Relaxed point defects in Cu2Al2Te3S (C2)

Each is one defect in a periodic cell, named by the atoms that it adds and removes. Nearby atoms may have rearranged, and its site needn't be the most stable one. Unless it was free, the lattice is the bulk crystal's, which may come from another functional.

One S vacancy (Al12Cu12S5Te18, charge -2), loosely relaxed in r2SCAN+rVV10:
47
Lattice="3.854 -8.7367 5.2403 3.854 8.7367 5.2403 -5.17 0 10.4581" pbc="T T T"
Cu -0.908 0.792 3.735
Te 1.185 4.083 3.846
Te 1.138 -1.513 3.957
Te 3.82 7.12 5.218
Te 3.771 1.278 5.339
Cu 1.937 -2.928 6.022
Cu 1.881 2.984 6.064
Te -0.074 1.293 6.326
Al 4.237 -6.606 7.174
Al 4.352 5.58 7.266
Al 4.391 -0.29 7.387
S 2.56 -1.611 7.854
S 2.564 4.239 7.855
Al 0.733 -0.284 8.322
Al 0.778 5.586 8.443
Al 0.882 -6.604 8.539
Te -1.336 -1.639 9.163
Te -1.301 4.206 9.185
Te 5.207 1.285 9.385
Cu -3.277 -0.013 9.631
Cu 3.249 2.976 9.641
Cu 3.181 -2.935 9.684
Te 1.211 -4.537 10.412
Te 1.358 1.277 10.373
Te 1.322 7.135 10.485
Cu -0.457 2.913 11.244
Cu -0.626 -2.924 11.289
Te 3.991 -1.517 11.745
Te -2.356 1.271 11.683
Te 3.94 4.084 11.858
Cu 6.02 0.804 11.966
Al 1.753 -6.06 12.45
Al 1.78 -0.31 12.489
Al 1.815 5.462 12.462
S -0.021 -7.391 13.083
S -0.021 -1.629 13.082
S -0.021 4.21 13.079
Al -1.795 -6.061 13.72
Al -1.819 -0.308 13.677
Al -1.858 5.458 13.701
Te 2.309 1.27 14.485
Cu 0.578 -2.927 14.879
Cu 0.414 2.918 14.92
Te -1.268 -4.531 15.759
Cu 3.236 -0.016 16.536
Te 1.293 -1.642 17.003
Te 1.261 4.2 16.985

One S vacancy (Al12Cu12S5Te18, charge -1, atomic moments summing to 0.6 μB), relaxed in r2SCAN+rVV10:
47
Lattice="3.854 -8.7367 5.2403 3.854 8.7367 5.2403 -5.17 0 10.4581" pbc="T T T"
Cu -0.875 0.647 3.754
Te 1.182 4.098 3.875
Te 1.124 -1.502 3.956
Te 3.806 7.135 5.233
Te 3.871 -4.544 5.32
Te 3.819 1.3 5.304
Cu 1.932 -2.906 6.031
Cu 1.907 2.954 6.062
Te -0.061 1.285 6.344
Al 4.176 -6.529 7.243
Al 4.347 5.57 7.267
Al 4.394 -0.281 7.361
S 2.561 -1.588 7.853
S 2.563 4.224 7.855
Al 0.73 -0.279 8.347
Al 0.781 5.574 8.441
Al 0.944 -6.528 8.471
Te -1.339 -1.637 9.178
Te -1.315 4.212 9.181
Te 5.191 1.278 9.368
Cu -3.286 -0.021 9.616
Cu 3.226 2.951 9.644
Cu 3.191 -2.906 9.674
Te 1.248 -4.548 10.39
Te 1.311 1.3 10.406
Te 1.33 7.147 10.47
Cu -0.612 -2.93 11.284
Cu -0.54 2.909 11.271
Te -2.467 1.275 11.694
Te 4.002 -1.505 11.75
Te 3.944 4.099 11.831
Cu 5.993 0.659 11.96
Al 1.76 -6.066 12.451
Al 1.781 -0.303 12.49
Al 1.822 5.48 12.472
S -0.022 -7.39 13.083
S -0.023 -1.628 13.082
S -0.021 4.226 13.078
Al -1.804 -6.067 13.717
Al -1.825 -0.301 13.675
Al -1.864 5.477 13.691
Te 2.418 1.273 14.473
Cu 0.566 -2.93 14.882
Cu 0.498 2.915 14.89
Cu 3.243 -0.023 16.55
Te 1.294 -1.638 16.988
Te 1.274 4.21 16.985

One S vacancy (Al12Cu12S5Te18, charge -3, atomic moments summing to 0.5 μB), loosely relaxed in r2SCAN+rVV10:
47
Lattice="3.854 -8.7367 5.2403 3.854 8.7367 5.2403 -5.17 0 10.4581" pbc="T T T"
Cu -0.879 0.801 3.755
Te 1.224 4.11 3.858
Te 1.159 -1.543 3.961
Te 3.826 7.159 5.247
Te 3.906 -4.562 5.321
Te 3.763 1.274 5.269
Cu 1.945 -2.957 6.029
Cu 1.882 2.962 6.061
Te -0.054 1.26 6.349
Al 4.187 -6.643 7.264
Al 4.354 -0.259 7.34
Al 4.35 5.578 7.267
S 2.56 -1.624 7.852
S 2.563 4.233 7.855
Al 0.77 -0.256 8.366
Al 0.776 5.581 8.441
Al 0.939 -6.646 8.458
Te -1.327 -1.63 9.172
Te -1.303 4.201 9.177
Te 5.182 1.249 9.364
Cu -3.266 0.001 9.625
Cu 3.248 2.956 9.643
Cu 3.173 -2.961 9.673
Te 1.205 -4.563 10.395
Te 1.364 1.273 10.439
Te 1.313 7.168 10.458
Cu -0.615 -2.937 11.282
Cu -0.459 2.934 11.259
Te 3.964 -1.552 11.74
Te -2.38 1.303 11.671
Te 3.908 4.102 11.85
Cu 6.003 0.804 11.952
Al 1.77 -6.075 12.432
Al 1.819 5.504 12.442
Al 1.79 -0.318 12.536
S -0.023 -7.383 13.082
S -0.023 -1.641 13.084
S -0.018 4.257 13.078
Al -1.834 -0.312 13.625
Al -1.817 -6.077 13.738
Al -1.854 5.506 13.722
Te 2.334 1.299 14.489
Cu 0.564 -2.938 14.89
Cu 0.418 2.937 14.903
Cu 3.226 -0.001 16.537
Te 1.286 -1.628 16.994
Te 1.258 4.199 16.992

One Te vacancy (Al12Cu12S6Te17, charge +2), loosely relaxed in r2SCAN+rVV10:
47
Lattice="3.854 -8.7367 5.2403 3.854 8.7367 5.2403 -5.17 0 10.4581" pbc="T T T"
Al 0.66 1.924 2.97
Te 1.31 -1.622 3.925
Te 1.197 4.244 3.942
Cu -0.609 0.081 4.342
Cu 1.976 3.001 6.059
Cu 1.563 -2.543 6.235
Te 0.061 1.337 6.497
Al 4.292 -0.24 7.294
Al 4.332 5.482 7.27
S 2.415 -7.475 7.769
S 2.535 -1.541 7.935
S 2.514 4.268 7.878
Al 0.734 -6.074 8.452
Al 0.732 -0.239 8.483
Al 0.715 5.589 8.468
Te -1.331 -1.616 9.217
Te 5.16 1.341 9.183
Te -1.383 4.198 9.248
Cu 3.164 2.92 9.577
Cu 3.103 -2.905 9.661
Cu -3.296 -0.075 9.716
Te 1.269 -4.507 10.466
Te 1.269 1.393 10.465
Te 1.272 7.253 10.467
Cu 5.833 -0.075 11.211
Cu -0.565 -2.905 11.27
Cu -0.622 2.923 11.349
Te 3.869 -1.617 11.715
Te -2.624 1.347 11.738
Te 3.919 4.197 11.677
Al 1.805 -0.241 12.446
Al 1.804 -6.074 12.476
Al 1.823 5.588 12.464
S -0.001 -1.536 12.993
S 0.024 4.267 13.052
S 0.126 -7.473 13.159
Al -1.759 -0.234 13.636
Al -1.794 5.483 13.661
Te 2.478 1.336 14.434
Cu 0.975 -2.539 14.69
Cu 0.565 3.003 14.873
Te -1.314 1.358 15.697
Te -1.316 7.078 15.696
Cu 3.152 0.08 16.588
Te 1.23 -1.62 17.002
Te 1.342 4.243 16.993
Al 1.876 1.914 17.948

One Te vacancy (Al12Cu12S6Te17, charge -2), loosely relaxed in r2SCAN+rVV10:
47
Lattice="3.854 -8.7367 5.2403 3.854 8.7367 5.2403 -5.17 0 10.4581" pbc="T T T"
Te 1.256 -1.591 3.988
Cu -0.698 0.082 4.393
Te 3.848 1.319 5.265
Cu 2.22 3.519 5.372
Cu 1.974 -2.922 6.082
Te 0.16 1.482 6.398
Al 4.376 5.62 7.234
Al 4.39 -0.356 7.254
S 2.571 4.278 7.735
S 2.507 -7.377 7.833
Al 4.157 -5.576 7.767
S 2.603 -1.656 7.904
Al 0.833 -0.228 8.339
Al 0.776 5.556 8.388
Al 0.699 -6.181 8.463
Cu 3.526 -3.732 9.193
Te -1.325 -1.484 9.18
Te 5.09 1.301 9.191
Te -1.333 4.229 9.209
Cu 3.135 2.963 9.569
Cu -3.259 0.199 9.762
Te 1.272 -4.527 10.448
Te 1.243 1.345 10.447
Te 1.286 7.138 10.459
Cu -0.605 -2.879 11.254
Cu 5.776 -0.038 11.323
Cu -0.649 2.943 11.375
Te 3.87 -1.804 11.526
Te 3.844 4.202 11.759
Te -2.742 1.556 11.924
Al 1.823 -0.361 12.387
Al 1.8 -6.116 12.486
Al 1.745 5.564 12.538
S -0.025 -7.417 13.067
S -0.036 -1.549 13.061
S -0.004 4.257 13.142
Al -1.837 -0.189 13.641
Al -1.817 -6.077 13.671
Al -2.065 5.071 14.206
Te 2.505 1.116 14.463
Cu 0.629 2.836 14.823
Cu 0.55 -2.846 14.9
Te -1.309 -4.5 15.673
Te -1.259 7.236 15.708
Cu 3.147 -0.191 16.662
Te 1.294 4.211 16.92
Te 1.251 -1.886 17.228

One Te vacancy (Al12Cu12S6Te17, charge +1, atomic moments summing to 0.4 μB), relaxed in r2SCAN+rVV10:
47
Lattice="3.854 -8.7367 5.2403 3.854 8.7367 5.2403 -5.17 0 10.4581" pbc="T T T"
Al 0.79 1.792 3.18
Te 1.323 -1.636 3.918
Cu -0.606 0.034 4.378
Cu 1.942 2.999 5.983
Cu 1.57 -2.533 6.238
Te 0.027 1.339 6.516
Al 4.326 5.493 7.248
Al 4.295 -0.22 7.329
S 2.479 -7.458 7.803
S 2.505 4.256 7.828
S 2.522 -1.529 7.946
Al 0.789 -6.095 8.439
Al 0.716 -0.232 8.493
Al 0.721 5.574 8.453
Te 5.044 -4.467 9.105
Te -1.354 -1.603 9.216
Te 5.141 1.373 9.203
Te -1.385 4.206 9.242
Cu 3.145 2.95 9.572
Cu 3.104 -2.898 9.672
Cu -3.308 -0.028 9.693
Te 1.268 -4.509 10.465
Te 1.269 1.405 10.466
Te 1.268 7.207 10.467
Cu 5.844 -0.031 11.238
Cu -0.565 -2.896 11.259
Cu -0.608 2.951 11.352
Te 3.89 -1.602 11.715
Te -2.61 1.383 11.725
Te 3.924 4.203 11.685
Te -2.506 -4.468 11.819
Al 1.819 -0.232 12.438
Al 1.753 -6.093 12.489
Al 1.819 5.573 12.477
S 0.01 -1.524 12.984
S 0.063 -7.454 13.127
S 0.035 4.255 13.096
Al -1.763 -0.212 13.598
Al -1.786 5.492 13.68
Te 2.515 1.338 14.411
Cu 0.968 -2.53 14.689
Cu 0.602 3.001 14.94
Te -1.312 1.348 15.694
Te -1.318 7.11 15.693
Cu 3.143 0.037 16.556
Te 1.216 -1.637 17.012
Al 1.749 1.793 17.755

One Te vacancy (Al12Cu12S6Te17, charge -1, atomic moments summing to 0.6 μB), loosely relaxed in r2SCAN+rVV10:
47
Lattice="3.854 -8.7367 5.2403 3.854 8.7367 5.2403 -5.17 0 10.4581" pbc="T T T"
Te 1.285 -1.571 4.012
Cu -0.708 0.052 4.426
Cu 1.904 3.23 4.598
Te 3.88 -4.491 5.421
Cu 1.98 -2.874 6.125
Te 0.131 1.539 6.37
Al 4.317 -0.189 7.245
Al 4.391 5.596 7.309
S 2.473 -7.462 7.832
Al 4.25 -5.902 7.784
S 2.602 4.306 7.85
S 2.553 -1.469 7.85
Al 0.798 -0.127 8.332
Al 0.688 -6.191 8.436
Al 0.808 5.57 8.432
Te -1.315 -1.469 9.179
Te 5.094 1.348 9.234
Te -1.324 4.245 9.234
Cu 3.798 -4.204 9.649
Cu 3.151 2.999 9.645
Cu -3.3 0.116 9.688
Te 1.302 -4.516 10.395
Te 1.254 1.368 10.481
Te 1.258 7.178 10.495
Cu -0.597 -2.846 11.247
Cu 5.773 -0.091 11.288
Cu -0.637 2.936 11.377
Te 3.881 -1.857 11.523
Te -2.698 1.445 11.826
Te 3.847 4.247 11.791
Al 1.832 -0.384 12.376
Al 1.791 -6.063 12.495
Al 1.73 5.59 12.55
S -0.03 -7.364 13.087
S -0.006 -1.589 13.082
S -0.052 4.291 13.139
Al -1.799 -0.23 13.622
Al -1.795 -6.036 13.787
Al -2.09 5.217 14.029
Te 2.488 1.142 14.444
Cu 0.662 2.922 14.828
Cu 0.554 -2.867 14.945
Te -1.34 1.446 15.609
Te -1.286 7.15 15.72
Cu 3.153 -0.095 16.652
Te 1.344 4.22 16.989
Te 1.201 -1.729 17.18

One Al vacancy (Al11Cu12S6Te18, charge -3), loosely relaxed in r2SCAN+rVV10:
47
Lattice="3.854 -8.7367 5.2403 3.854 8.7367 5.2403 -5.17 0 10.4581" pbc="T T T"
Te 1.234 4.102 3.83
Te 1.265 -1.599 3.985
Cu -0.736 0.023 4.35
Te 3.807 1.298 5.228
Cu 2.064 -2.954 6.025
Cu 1.954 3.042 6.014
Te 0.035 1.316 6.476
Al 4.386 -0.264 7.248
Al 4.369 5.607 7.266
S 2.576 -1.574 7.838
S 2.528 -7.404 7.865
S 2.58 4.278 7.857
Al 0.788 -6.22 8.43
Al 0.78 -0.266 8.421
Al 0.752 5.55 8.434
Te -1.336 -1.581 9.197
Te 5.135 1.309 9.205
Te -1.318 4.202 9.231
Cu 3.237 -2.973 9.566
Cu 3.188 2.937 9.632
Cu -3.221 0.121 9.69
Te 1.257 -4.526 10.448
Te 1.293 1.326 10.461
Te 1.262 7.137 10.485
Cu -0.616 -2.913 11.293
Cu 5.78 0.025 11.377
Cu -0.655 2.847 11.368
Te 3.852 -1.653 11.699
Te -2.685 1.395 11.809
Te 3.89 4.207 11.765
Al 1.784 -6.088 12.5
Al 1.782 -0.294 12.488
Al 1.775 5.53 12.511
S -0.03 -7.359 13.09
S -0.01 -1.587 13.071
S -0.049 4.278 13.094
Al -1.836 -0.229 13.533
Al -1.787 -5.97 13.761
Al -1.924 5.521 13.771
Te 2.457 1.294 14.449
Cu 0.502 -2.936 14.853
Cu 0.501 2.919 14.858
Te -1.295 7.206 15.703
Te -1.226 -4.565 15.799
Cu 3.226 0.027 16.566
Te 1.263 4.213 16.949
Te 1.306 -1.628 16.976

One Al vacancy (Al11Cu12S6Te18, charge -2, atomic moments summing to 0.7 μB), loosely relaxed in r2SCAN+rVV10:
47
Lattice="3.854 -8.7367 5.2403 3.854 8.7367 5.2403 -5.17 0 10.4581" pbc="T T T"
Te 1.263 4.025 3.803
Te 1.262 -1.591 3.973
Cu -0.736 0.028 4.352
Te 3.842 7.197 5.243
Te 3.819 1.311 5.256
Cu 2.064 -2.946 6.019
Cu 1.962 3.029 6.02
Te 0.034 1.309 6.481
Al 4.38 -0.274 7.272
Al 4.376 5.598 7.257
S 2.549 -7.404 7.854
S 2.575 -1.599 7.853
S 2.58 4.278 7.852
Al 0.797 -6.226 8.414
Al 0.775 -0.264 8.43
Al 0.763 5.559 8.436
Te -1.347 -1.572 9.233
Te 5.122 1.314 9.218
Te -1.329 4.232 9.211
Cu 3.23 -3.039 9.557
Cu 3.187 2.957 9.642
Cu -3.258 0.106 9.718
Te 1.259 -4.54 10.446
Te 1.291 1.345 10.464
Te 1.259 7.15 10.486
Cu -0.6 -2.924 11.304
Cu -0.613 2.894 11.332
Cu 5.756 0.026 11.387
Te 3.853 -1.68 11.672
Te -2.64 1.46 11.788
Te 3.894 4.229 11.772
Al 1.782 -6.098 12.509
Al 1.786 -0.293 12.479
Al 1.774 5.552 12.513
S -0.035 -7.368 13.105
S -0.034 -1.551 13.059
S -0.031 4.272 13.098
Al -1.851 -0.198 13.586
Al -1.908 5.513 13.743
Al -1.799 -5.982 13.756
Te 2.471 1.28 14.444
Cu 0.47 -2.922 14.828
Cu 0.52 2.908 14.856
Te -1.23 -4.566 15.79
Cu 3.215 0.019 16.578
Te 1.272 4.206 16.947
Te 1.289 -1.634 16.97

One interstitial S atom (Al12Cu12S7Te18, charge -2), relaxed in r2SCAN+rVV10:
49
Lattice="3.854 -8.7367 5.2403 3.854 8.7367 5.2403 -5.17 0 10.4581" pbc="T T T"
Te 1.315 -1.62 4.012
Te 1.662 4.036 4.156
Cu -0.648 -0.009 4.339
Cu 1.978 -3.047 6.111
Cu 2.151 2.726 6.287
Te -0.036 1.361 6.451
Al 4.425 -0.178 7.236
Al 4.383 5.58 7.286
Al 4.159 -5.845 7.351
S 2.535 -1.224 7.663
S 2.57 -7.507 7.791
S 2.566 4.313 7.846
S 2.633 -4.251 7.987
Al 1.028 -5.845 8.365
Al 0.751 -0.155 8.382
Al 0.74 5.585 8.38
Te -1.263 -1.624 9.159
Te 5.145 1.345 9.196
Te -1.294 4.226 9.244
Cu 3.06 2.831 9.488
Cu -3.18 -0.009 9.71
Cu 3.294 -3.541 10.029
Te 1.254 7.208 10.384
Te 1.184 1.365 10.457
Te 1.051 -4.613 10.815
Cu 5.793 -0.047 11.266
Cu -0.696 -2.813 11.377
Cu -0.665 2.954 11.378
Te 3.68 4.162 11.548
Te 3.823 -1.648 11.61
Te -2.67 1.411 11.76
Al 1.79 5.611 12.396
Al 1.816 -0.203 12.469
Al 1.693 -6.213 12.672
S 0.027 4.34 13.049
S -0.045 -7.618 13.095
S -0.012 -1.46 13.068
Al -1.746 -6.153 13.531
Al -1.845 -0.189 13.637
Al -1.744 5.602 13.719
Te 2.676 1.39 14.344
Cu 0.691 2.954 14.731
Cu 0.625 -2.843 14.763
Te -1.199 -4.535 15.424
Te -1.135 1.357 15.644
Te -1.258 7.198 15.737
Cu 3.179 -0.001 16.433
Te 1.25 4.225 16.896
Te 1.281 -1.647 16.967

One interstitial S atom (Al12Cu12S7Te18, charge -1, atomic moments summing to 0.7 μB), relaxed in r2SCAN+rVV10:
49
Lattice="3.854 -8.7367 5.2403 3.854 8.7367 5.2403 -5.17 0 10.4581" pbc="T T T"
Te 1.313 -1.63 4.021
Te 1.625 4.052 4.122
Cu -0.652 -0.018 4.353
Cu 1.99 -3.078 6.103
Cu 2.121 2.763 6.261
Te -0.028 1.364 6.446
Al 4.421 -0.174 7.226
Al 4.179 -5.897 7.327
Al 4.387 5.576 7.284
S 2.54 -1.254 7.671
S 2.571 -7.523 7.798
S 2.572 4.307 7.851
S 2.625 -4.283 7.969
Al 0.999 -5.896 8.37
Al 0.752 -0.157 8.383
Al 0.752 5.577 8.41
Te -1.27 -1.609 9.166
Te 5.131 1.329 9.21
Te -1.293 4.223 9.249
Cu 3.074 2.837 9.498
Cu -3.197 0.006 9.679
Cu 3.274 -3.51 9.973
Te 1.254 7.21 10.401
Te 1.193 1.369 10.459
Te 1.058 -4.58 10.772
Cu 5.802 -0.06 11.268
Cu -0.702 -2.806 11.376
Cu -0.668 2.944 11.381
Te 3.838 -1.667 11.631
Te 3.693 4.158 11.569
Te -2.659 1.383 11.753
Al 1.784 5.623 12.42
Al 1.814 -0.216 12.462
Al 1.724 -6.183 12.652
S -0.044 -7.549 13.09
S -0.011 -1.468 13.073
S 0.023 4.33 13.052
Al -1.788 -6.145 13.552
Al -1.835 -0.193 13.652
Al -1.739 5.621 13.703
Te 2.664 1.369 14.346
Cu 0.696 2.953 14.735
Cu 0.641 -2.835 14.771
Te -1.187 -4.517 15.451
Te -1.153 1.38 15.646
Te -1.253 7.199 15.733
Cu 3.191 0.019 16.456
Te 1.257 4.221 16.902
Te 1.288 -1.627 16.961

One interstitial Te atom (Al12Cu12S6Te19, charge -2), loosely relaxed in r2SCAN+rVV10:
49
Lattice="3.854 -8.7367 5.2403 3.854 8.7367 5.2403 -5.17 0 10.4581" pbc="T T T"
Te 1.259 -1.565 3.985
Te 1.594 3.933 4.186
Cu -0.734 0.013 4.345
Te 3.871 7.16 5.294
Cu 1.703 -3.502 5.47
Cu 2.169 2.662 6.351
Te -0.03 1.316 6.456
Al 4.083 -5.78 7.324
Al 4.503 -0.123 7.252
Al 4.391 5.548 7.303
S 2.53 -7.433 7.821
Te 2.486 -3.667 7.873
S 2.561 4.298 7.851
Al 0.949 -5.815 8.343
S 2.729 -0.72 8.33
Al 0.655 -0.137 8.44
Al 0.725 5.564 8.382
Te -1.252 -1.727 9.16
Te 5.27 1.389 9.187
Cu 2.941 2.592 9.297
Te -1.318 4.215 9.259
Cu -3.169 -0.114 9.738
Cu 3.369 -3.608 10.29
Te 1.248 7.163 10.406
Te 0.986 1.394 10.528
Te 1.12 -4.694 10.843
Cu 5.827 0.004 11.28
Cu -0.624 -2.876 11.379
Te 3.497 3.904 11.44
Cu -0.788 2.985 11.462
Te 3.854 -1.587 11.684
Te -2.756 1.387 11.761
Al 1.79 5.539 12.387
Al 1.776 -0.185 12.459
Al 1.711 -6.287 12.725
S 0.003 -7.732 13.096
S -0.026 -1.477 13.062
S -0.023 4.345 13.097
Al -1.648 -6.214 13.459
Al -1.843 -0.19 13.622
Al -1.832 5.565 13.753
Te 2.65 1.362 14.375
Cu 0.683 2.949 14.739
Cu 0.601 -2.847 14.758
Te -1.182 -4.582 15.349
Te -1.135 1.328 15.645
Cu 3.153 -0.068 16.432
Te 1.274 4.212 16.898
Te 1.248 -1.702 16.975

One interstitial Te atom (Al12Cu12S6Te19, charge -1, atomic moments summing to 0.7 μB), relaxed in r2SCAN+rVV10:
49
Lattice="3.854 -8.7367 5.2403 3.854 8.7367 5.2403 -5.17 0 10.4581" pbc="T T T"
Te 1.256 -1.593 3.974
Te 1.497 4.038 4.078
Cu -0.713 -0.017 4.384
Te 3.873 7.168 5.278
Cu 1.723 -3.592 5.377
Cu 2.074 2.779 6.22
Te -0.005 1.31 6.465
Al 4.085 -5.865 7.265
Al 4.463 -0.09 7.252
Al 4.381 5.542 7.271
Te 2.379 -3.779 7.817
S 2.557 4.282 7.829
S 2.539 -7.485 7.851
Al 0.912 -5.94 8.419
S 2.76 -0.847 8.362
Al 0.754 5.559 8.435
Al 0.719 -0.119 8.465
Te -1.221 -1.692 9.187
Te 5.263 1.39 9.199
Cu 3.001 2.659 9.347
Te -1.303 4.217 9.272
Cu -3.164 -0.104 9.728
Cu 3.302 -3.513 10.233
Te 1.26 7.165 10.44
Te 1.05 1.427 10.545
Te 1.122 -4.699 10.847
Cu 5.828 0.002 11.281
Cu -0.627 -2.881 11.381
Cu -0.77 2.987 11.463
Te 3.526 3.912 11.508
Te 3.874 -1.59 11.735
Te -2.73 1.374 11.764
Al 1.791 5.572 12.44
Al 1.786 -0.193 12.474
Al 1.748 -6.285 12.737
S 0.016 -7.705 13.097
S -0.023 -1.478 13.058
S -0.025 4.353 13.104
Al -1.663 -6.218 13.448
Al -1.845 -0.208 13.629
Al -1.82 5.614 13.708
Te 2.607 1.345 14.413
Cu 0.635 -2.827 14.747
Cu 0.646 2.948 14.756
Te -1.131 -4.591 15.336
Te -1.214 1.368 15.634
Cu 3.17 -0.062 16.461
Te 1.275 4.211 16.891
Te 1.229 -1.652 16.951

One interstitial Al atom (Al13Cu12S6Te18, charge +2, atomic moments summing to 0.6 μB), relaxed in r2SCAN+rVV10:
49
Lattice="3.854 -8.7367 5.2403 3.854 8.7367 5.2403 -5.17 0 10.4581" pbc="T T T"
Te 1.28 -1.609 3.991
Te 1.227 4.226 4.002
Cu -0.672 -0.007 4.41
Te 3.792 -4.528 5.27
Cu 1.946 -2.833 6.133
Cu 1.988 2.953 6.102
Te 0.061 1.311 6.471
Al 4.32 -0.215 7.274
Al 4.411 5.555 7.275
Al 4.29 -6.193 7.367
S 2.505 -7.46 7.894
S 2.567 -1.54 7.884
S 2.59 4.282 7.851
Al 0.734 -6.095 8.434
Al 0.752 -0.244 8.445
Al 0.863 5.658 8.43
Te -1.276 4.219 9.044
Te -1.308 -1.606 9.223
Te 5.12 1.316 9.229
Cu 3.145 -2.892 9.627
Cu -3.267 -0.017 9.58
Cu 3.161 2.939 9.608
Te 1.268 -4.483 10.437
Te 1.274 1.365 10.469
Te 1.298 7.168 10.503
Cu -0.581 -2.888 11.317
Cu 5.83 0.013 11.315
Cu -0.632 2.93 11.268
Te 3.884 -1.595 11.705
Te -2.599 1.253 11.709
Te 3.915 4.208 11.704
Al 1.76 -6.163 12.373
Al 1.805 -0.248 12.486
Al 1.853 5.556 12.509
S -0.005 -7.422 13.078
S -0.004 -1.548 13.07
S 0.042 4.265 13.087
Al -1.818 -6.136 13.594
Al -1.794 -0.267 13.723
Al -1.778 5.557 13.74
Te 2.506 1.31 14.444
Cu 0.623 -2.84 14.839
Cu 0.59 2.946 14.857
Te -1.303 1.378 15.701
Te -1.294 7.178 15.725
Cu 3.297 0.046 16.503
Al 1.195 -4.433 16.694
Te 1.332 4.228 16.946
Te 1.314 -1.533 16.996

S in place of one Cu atom (Al12Cu11S7Te18, charge +1), relaxed in r2SCAN+rVV10:
48
Lattice="3.854 -8.7367 5.2403 3.854 8.7367 5.2403 -5.17 0 10.4581" pbc="T T T"
Te 1.215 4.187 4.006
Te 1.413 -1.729 4.103
S 0.133 0.386 4.301
Te 3.817 7.177 5.215
Te 3.867 1.333 5.275
Cu 2.044 2.995 6.115
Cu 1.99 -3.055 6.231
Te 0.162 1.349 6.633
Al 4.392 -0.322 7.241
Al 4.273 5.588 7.238
Al 4.33 -6.093 7.274
S 2.392 -7.217 7.543
S 2.599 -1.631 7.888
S 2.53 4.3 7.898
Al 0.656 -6.075 8.404
Al 0.782 -0.427 8.537
Al 0.715 5.592 8.508
Te -1.388 -1.649 9.209
Te 5.044 1.299 9.164
Te -1.331 4.112 9.163
Cu -3.302 0.013 9.593
Cu 3.123 2.921 9.617
Cu 3.135 -2.94 9.678
Te 1.226 -4.514 10.448
Te 1.24 1.326 10.453
Te 1.29 7.127 10.521
Cu 5.745 -0.018 11.217
Cu -0.618 -2.89 11.318
Cu -0.66 2.889 11.328
Te -2.616 1.271 11.715
Te 3.772 4.216 11.718
Te 3.848 -1.63 11.751
Al 1.685 -6.14 12.429
Al 1.789 -0.25 12.5
Al 1.658 5.516 12.494
S -0.082 -7.423 13.068
S 0.001 -1.56 13.068
S -0.09 4.185 13.123
Al -1.871 -6.097 13.679
Al -1.751 -0.22 13.668
Al -1.87 5.518 13.674
Te 2.476 1.293 14.485
Cu 0.609 -2.945 14.791
Cu 0.564 2.943 14.92
Te -1.282 -4.477 15.668
Cu 3.245 -0.045 16.541
Te 1.303 -1.671 16.925
Te 1.25 4.281 17.009

S in place of one Al atom (Al11Cu12S7Te18, charge +1), relaxed in r2SCAN+rVV10:
48
Lattice="3.854 -8.7367 5.2403 3.854 8.7367 5.2403 -5.17 0 10.4581" pbc="T T T"
Te 1.252 -1.629 4.001
Te 1.286 4.287 3.984
Cu -0.767 -0.065 4.46
Te 3.821 1.334 5.258
Te 3.838 7.19 5.271
Cu 1.934 2.956 6.042
Cu 1.982 -2.92 6.106
Te 0.013 1.299 6.482
S 4.621 -6.013 7.135
Al 4.354 -0.257 7.296
Al 4.376 5.547 7.266
S 2.564 4.249 7.83
S 2.539 -1.548 7.863
S 2.333 -7.623 7.969
Al 0.762 5.544 8.441
Al 0.704 -6.218 8.458
Al 0.741 -0.242 8.452
Te -1.349 -1.602 9.218
Te -1.332 4.209 9.19
Te 5.108 1.291 9.264
Cu 3.109 -2.973 9.575
Cu -3.276 0.029 9.647
Cu 3.19 2.964 9.604
Te 1.228 -4.536 10.439
Te 1.32 1.338 10.476
Te 1.215 7.108 10.504
Cu -0.608 -2.913 11.292
Cu -0.492 2.996 11.29
Cu 5.728 -0.05 11.378
Te -2.382 1.36 11.62
Te 3.823 -1.703 11.685
Te 3.889 4.182 11.76
Al 1.777 -6.095 12.473
Al 1.775 -0.296 12.493
Al 1.796 5.53 12.502
S -0.017 -7.399 13.09
S -0.056 -1.563 13.053
S -0.005 4.255 13.125
Al -1.829 -6.133 13.679
Al -1.839 -0.261 13.693
Al -1.766 5.619 13.668
Te 2.426 1.261 14.469
Cu 0.593 -2.869 14.813
Cu 0.524 2.913 14.896
Te -1.283 -4.377 15.646
Cu 3.221 0.026 16.567
Te 1.272 -1.595 16.959
Te 1.304 4.203 16.981

Te in place of one Cu atom (Al12Cu11S6Te19, charge +3), loosely relaxed in r2SCAN+rVV10:
48
Lattice="3.854 -8.7367 5.2403 3.854 8.7367 5.2403 -5.17 0 10.4581" pbc="T T T"
Te -0.802 -0.178 3.668
Te 1.406 -1.905 4.01
Te 1.257 4.242 4.06
Te 3.843 1.317 5.262
Cu 1.914 2.841 6.113
Cu 2.001 -2.994 6.293
Te 0.006 1.226 6.546
Al 4.484 -5.833 7.202
Al 4.345 5.392 7.192
S 2.42 -6.779 7.313
Al 4.412 -0.273 7.273
S 2.604 -1.555 7.907
S 2.542 4.166 7.878
Al 0.645 -5.877 8.447
Al 0.766 -0.325 8.528
Al 0.731 5.456 8.465
Te -1.355 4.128 9.239
Te -1.353 -1.613 9.297
Te 5.143 1.218 9.297
Cu -3.274 0.029 9.627
Cu 3.2 2.84 9.626
Cu 3.17 -2.878 9.655
Te 1.287 -4.425 10.529
Te 1.268 1.355 10.488
Te 1.091 7.075 10.57
Cu -0.651 -2.936 11.37
Cu -0.648 2.869 11.374
Cu 5.928 -0.072 11.51
Te -2.628 1.292 11.745
Te 3.756 4.294 11.681
Te 3.907 -1.642 11.776
Al 1.754 -6.128 12.484
Al 1.815 -0.229 12.499
Al 1.731 5.538 12.638
S 0.005 -1.529 13.045
S -0.034 -7.397 13.125
S -0.072 4.228 13.114
Al -1.825 -6.104 13.724
Al -1.785 -0.243 13.681
Al -1.839 5.562 13.7
Te 2.575 1.303 14.475
Cu 0.66 -2.843 14.764
Cu 0.563 2.853 14.812
Te -1.247 -4.315 15.595
Te -1.249 7.138 15.729
Cu 3.195 0.045 16.613
Te 1.32 -1.644 16.937
Te 1.302 4.109 16.931
